Relaxed structures: Ca2AuGa3

A uniaxial stress strained Ca2AuGa3 along [001]. Positive strain is tensile. Indices refer to the conventional cell of the ordered crystal (Cm). The atoms and the rest of the lattice relaxed, so that the only stress is the imposed one.

Ca2AuGa3 (Cm), relaxed in SG4 (VASP):
{"group": "Cm", "cell": {"a": 10.505, "b": 4.444, "c": 7.163, "beta": 132.12}, "sites": [["Au", "2a", 0.1184, 0.5, 0.4118], ["Ca", "2a", 0.4089, 0.5, 0.404], ["Ca", "2a", 0.4998, 0.5, 0.9993], ["Ga", "2a", 0.116, 0.5, 0.8053], ["Ga", "2a", 0.29, 0, 0.5973], ["Ga", "2a", 0.2928, 0, 0.9831]]}

Ca2AuGa3 (Cm), relaxed in HSE06 (our DFT code):
{"group": "Cm", "cell": {"a": 10.661, "b": 4.488, "c": 7.271, "beta": 132.12}, "sites": [["Au", "2a", 0.119, 0.5, 0.4092], ["Ca", "2a", 0.4115, 0.5, 0.4065], ["Ca", "2a", 0.4981, 0.5, 0.998], ["Ga", "2a", 0.1158, 0.5, 0.8087], ["Ga", "2a", 0.289, 0, 0.5958], ["Ga", "2a", 0.2924, 0, 0.9826]]}

Ca2AuGa3 (Cm), -0.8% uniaxial strain along [001], relaxed in r2SCAN (our DFT code):
{"group": "Cm", "cell": {"a": 10.574, "b": 4.452, "c": 7.203, "beta": 131.93}, "sites": [["Au", "2a", 0.1185, 0.5, 0.4079], ["Ca", "2a", 0.4113, 0.5, 0.4059], ["Ca", "2a", 0.4989, 0.5, 0.9995], ["Ga", "2a", 0.1158, 0.5, 0.8092], ["Ga", "2a", 0.2904, 0, 0.5982], ["Ga", "2a", 0.2911, 0, 0.98]]}

Ca2AuGa3 (Cm), -0.8% uniaxial strain along [001], relaxed in PBEsol (our DFT code):
{"group": "Cm", "cell": {"a": 10.465, "b": 4.446, "c": 7.104, "beta": 131.83}, "sites": [["Au", "2a", 0.1185, 0.5, 0.4098], ["Ca", "2a", 0.4105, 0.5, 0.4056], ["Ca", "2a", 0.4984, 0.5, 0.9982], ["Ga", "2a", 0.1161, 0.5, 0.8074], ["Ga", "2a", 0.2899, 0, 0.5963], ["Ga", "2a", 0.2925, 0, 0.9834]]}

Ca2AuGa3 (Cm), -0.8% uniaxial strain along [001], relaxed in HSE06 (our DFT code):
{"group": "Cm", "cell": {"a": 10.633, "b": 4.496, "c": 7.213, "beta": 131.88}, "sites": [["Au", "2a", 0.1192, 0.5, 0.409], ["Ca", "2a", 0.4119, 0.5, 0.407], ["Ca", "2a", 0.4976, 0.5, 0.9973], ["Ga", "2a", 0.1159, 0.5, 0.8092], ["Ga", "2a", 0.2888, 0, 0.5949], ["Ga", "2a", 0.2925, 0, 0.9833]]}

Ca2AuGa3 (Cm), -1.6% uniaxial strain along [001], relaxed in r2SCAN (our DFT code):
{"group": "Cm", "cell": {"a": 10.545, "b": 4.461, "c": 7.145, "beta": 131.67}, "sites": [["Au", "2a", 0.1186, 0.5, 0.4077], ["Ca", "2a", 0.4116, 0.5, 0.4064], ["Ca", "2a", 0.4984, 0.5, 0.9988], ["Ga", "2a", 0.116, 0.5, 0.8098], ["Ga", "2a", 0.2901, 0, 0.5973], ["Ga", "2a", 0.2913, 0, 0.9807]]}

Ca2AuGa3 (Cm), -1.6% uniaxial strain along [001], relaxed in PBEsol (our DFT code):
{"group": "Cm", "cell": {"a": 10.436, "b": 4.455, "c": 7.047, "beta": 131.57}, "sites": [["Au", "2a", 0.1187, 0.5, 0.4093], ["Ca", "2a", 0.4112, 0.5, 0.4064], ["Ca", "2a", 0.4977, 0.5, 0.9973], ["Ga", "2a", 0.1162, 0.5, 0.8084], ["Ga", "2a", 0.2896, 0, 0.5952], ["Ga", "2a", 0.2925, 0, 0.9841]]}

Ca2AuGa3 (Cm), -1.6% uniaxial strain along [001], relaxed in HSE06 (our DFT code):
{"group": "Cm", "cell": {"a": 10.603, "b": 4.503, "c": 7.155, "beta": 131.63}, "sites": [["Au", "2a", 0.1193, 0.5, 0.4087], ["Ca", "2a", 0.4124, 0.5, 0.4076], ["Ca", "2a", 0.497, 0.5, 0.9966], ["Ga", "2a", 0.1159, 0.5, 0.8097], ["Ga", "2a", 0.2886, 0, 0.594], ["Ga", "2a", 0.2927, 0, 0.984]]}

Ca2AuGa3 (Cm), -2.4% uniaxial strain along [001], relaxed in r2SCAN (our DFT code):
{"group": "Cm", "cell": {"a": 10.516, "b": 4.469, "c": 7.087, "beta": 131.41}, "sites": [["Au", "2a", 0.1187, 0.5, 0.4075], ["Ca", "2a", 0.412, 0.5, 0.4069], ["Ca", "2a", 0.4979, 0.5, 0.9981], ["Ga", "2a", 0.1161, 0.5, 0.8103], ["Ga", "2a", 0.2898, 0, 0.5963], ["Ga", "2a", 0.2914, 0, 0.9815]]}

Ca2AuGa3 (Cm), -2.4% uniaxial strain along [001], relaxed in PBEsol (our DFT code):
{"group": "Cm", "cell": {"a": 10.406, "b": 4.463, "c": 6.989, "beta": 131.31}, "sites": [["Au", "2a", 0.1188, 0.5, 0.4087], ["Ca", "2a", 0.412, 0.5, 0.4072], ["Ca", "2a", 0.4969, 0.5, 0.9964], ["Ga", "2a", 0.1163, 0.5, 0.8094], ["Ga", "2a", 0.2894, 0, 0.5941], ["Ga", "2a", 0.2925, 0, 0.9849]]}

Ca2AuGa3 (Cm), -2.4% uniaxial strain along [001], relaxed in SG4 (VASP):
{"group": "Cm", "cell": {"a": 10.418, "b": 4.47, "c": 6.991, "beta": 131.34}, "sites": [["Au", "2a", 0.1188, 0.5, 0.4098], ["Ca", "2a", 0.4113, 0.5, 0.4066], ["Ca", "2a", 0.4974, 0.5, 0.9966], ["Ga", "2a", 0.1164, 0.5, 0.8085], ["Ga", "2a", 0.2892, 0, 0.5939], ["Ga", "2a", 0.2928, 0, 0.9853]]}

Ca2AuGa3 (Cm), -2.4% uniaxial strain along [001], relaxed in r2SCAN+SOC (our DFT code):
{"group": "Cm", "cell": {"a": 10.501, "b": 4.464, "c": 7.076, "beta": 131.42}, "sites": [["Au", "2a", 0.1188, 0.5, 0.4082], ["Ca", "2a", 0.4116, 0.5, 0.4066], ["Ca", "2a", 0.4979, 0.5, 0.998], ["Ga", "2a", 0.1163, 0.5, 0.809], ["Ga", "2a", 0.2889, 0, 0.5956], ["Ga", "2a", 0.2924, 0, 0.9833]]}

Ca2AuGa3 (Cm), -2.4% uniaxial strain along [001], relaxed in HSE06 (our DFT code):
{"group": "Cm", "cell": {"a": 10.573, "b": 4.51, "c": 7.097, "beta": 131.38}, "sites": [["Au", "2a", 0.1194, 0.5, 0.4083], ["Ca", "2a", 0.413, 0.5, 0.4083], ["Ca", "2a", 0.4964, 0.5, 0.9959], ["Ga", "2a", 0.1159, 0.5, 0.8105], ["Ga", "2a", 0.2884, 0, 0.593], ["Ga", "2a", 0.2927, 0, 0.9847]]}

Ca2AuGa3 (Cm), -2.4% uniaxial strain along [001], other dimensions held, relaxed in r2SCAN (our DFT code):
{"group": "Cm", "cell": {"a": 10.488, "b": 4.444, "c": 7.087, "beta": 131.51}, "sites": [["Au", "2a", 0.1184, 0.5, 0.4073], ["Ca", "2a", 0.4116, 0.5, 0.4065], ["Ca", "2a", 0.4983, 0.5, 0.9987], ["Ga", "2a", 0.1161, 0.5, 0.8103], ["Ga", "2a", 0.2904, 0, 0.5971], ["Ga", "2a", 0.291, 0, 0.9809]]}

Ca2AuGa3 (Cm), -2.4% uniaxial strain along [001], other dimensions held, relaxed in PBEsol (our DFT code):
{"group": "Cm", "cell": {"a": 10.381, "b": 4.437, "c": 6.989, "beta": 131.4}, "sites": [["Au", "2a", 0.1185, 0.5, 0.4085], ["Ca", "2a", 0.4115, 0.5, 0.4067], ["Ca", "2a", 0.4974, 0.5, 0.997], ["Ga", "2a", 0.1163, 0.5, 0.8092], ["Ga", "2a", 0.2901, 0, 0.595], ["Ga", "2a", 0.2921, 0, 0.9842]]}

Ca2AuGa3 (Cm), -2.4% uniaxial strain along [001], other dimensions held, relaxed in HSE06 (our DFT code):
{"group": "Cm", "cell": {"a": 10.546, "b": 4.489, "c": 7.097, "beta": 131.43}, "sites": [["Au", "2a", 0.1191, 0.5, 0.408], ["Ca", "2a", 0.4128, 0.5, 0.408], ["Ca", "2a", 0.4967, 0.5, 0.9963], ["Ga", "2a", 0.116, 0.5, 0.8106], ["Ga", "2a", 0.2889, 0, 0.5936], ["Ga", "2a", 0.2924, 0, 0.9842]]}
